Relaxed structures: Fm-3m ScSb(100) on Fd-3m MgAl2O4(100)

2 cells of ScSb(100) on 1 of MgAl2O4(100), with [010] along [011]; the film is strained by −2.9% and −2.9% in the plane and +1.2% along its normal. The learned potential PET-MAD placed the film on the substrate, for up to three pairs of terminations. DFT then relaxed up to 6 Å on each side of the interface, with the rest of the substrate held and the rest of the film rigid, and the same atoms of each slab alone.

The interface (18 Al, 9 Mg, 36 O, 8 Sb and 8 Sc atoms), relaxed in r2SCAN+rVV10:
79
Lattice="5.7005 0 0 0 5.7005 0 0 0 43.2" pbc="T T F"
O 1.285 3.203 6.81
Al 5.66 3.941 7.443
O 4.088 4.568 7.358
Mg 2.751 3.095 7.981
O 5.614 1.124 9.054
Al 4.183 5.614 9.093
O 2.785 1.272 9.16
O 0.094 4.374 9.184
Al 1.347 0.054 9.418
O 2.715 4.439 9.429
Mg 0.008 2.702 10.224
O 4.086 0.012 11.103
O 1.56 0.078 11.222
Al 2.87 1.448 11.246
O 4.125 2.849 11.347
Al 2.835 4.282 11.267
O 1.573 2.844 11.369
Mg 5.639 5.698 12.269
O 2.85 1.578 13.16
O 2.85 4.122 13.16
Al 1.425 2.85 13.269
Al 4.275 2.85 13.269
O 0 1.578 13.377
O 0 4.122 13.377
Mg 2.85 0 14.276
O 1.272 2.85 15.176
O 4.429 2.85 15.176
Al 0 1.425 15.284
Al 0 4.275 15.284
O 1.272 0 15.393
O 4.429 0 15.393
Mg 2.85 2.85 16.292
O 0 1.272 17.191
O 0 4.429 17.191
Al 1.425 0 17.299
Al 4.275 0 17.299
O 2.85 1.272 17.408
O 2.85 4.429 17.408
Mg 0 2.85 18.307
O 1.578 0 19.207
O 4.122 0 19.207
Al 2.85 1.425 19.315
Al 2.85 4.275 19.315
O 1.578 2.85 19.423
O 4.122 2.85 19.423
Mg 5.699 5.65 20.321
O 2.858 1.573 21.224
O 2.853 4.126 21.239
Al 1.438 2.849 21.336
Al 4.271 2.86 21.323
O 0.002 1.576 21.364
O 0.014 4.085 21.471
Mg 2.905 0.006 22.384
Al 5.663 1.347 23.168
O 1.274 2.76 23.246
O 4.421 2.781 23.293
Al 5.663 4.223 23.442
O 4.535 5.668 23.372
O 1.285 0.024 23.507
Mg 2.837 2.686 24.472
O 0.342 4.207 25.267
Al 1.491 5.592 25.307
O 2.748 1.085 25.489
Sc 0.072 3.971 27.246
Sb 2.961 4.022 27.243
Sb 0.081 1.156 27.338
Sc 2.976 1.195 27.45
Sc 0.13 1.123 30.3
Sb 0.115 3.977 30.33
Sc 2.963 3.988 30.294
Sb 2.976 1.136 30.407
Sb 0.119 1.132 33.247
Sb 2.969 3.982 33.247
Sc 2.969 1.131 33.352
Sc 0.119 3.981 33.352
Sc 0.117 1.137 36.094
Sc 2.967 3.987 36.094
Sb 2.969 1.135 36.459
Sb 0.119 3.985 36.459

The strained slab of Fm-3m ScSb(100) alone (8 Sb and 8 Sc atoms), relaxed in r2SCAN+rVV10:
16
Lattice="5.7005 0 0 0 5.7005 0 0 0 22.4" pbc="T T F"
Sb 0.134 1.145 6.611
Sb 2.985 3.995 6.61
Sc 2.984 1.145 6.92
Sc 0.135 3.995 6.92
Sc 0.134 1.141 9.645
Sc 2.984 3.992 9.644
Sb 2.984 1.141 9.79
Sb 0.133 3.992 9.79
Sb 0.134 1.136 12.633
Sb 2.984 3.986 12.633
Sc 2.984 1.135 12.738
Sc 0.134 3.985 12.738
Sc 0.132 1.14 15.481
Sc 2.982 3.991 15.481
Sb 2.984 1.139 15.845
Sb 0.134 3.989 15.845
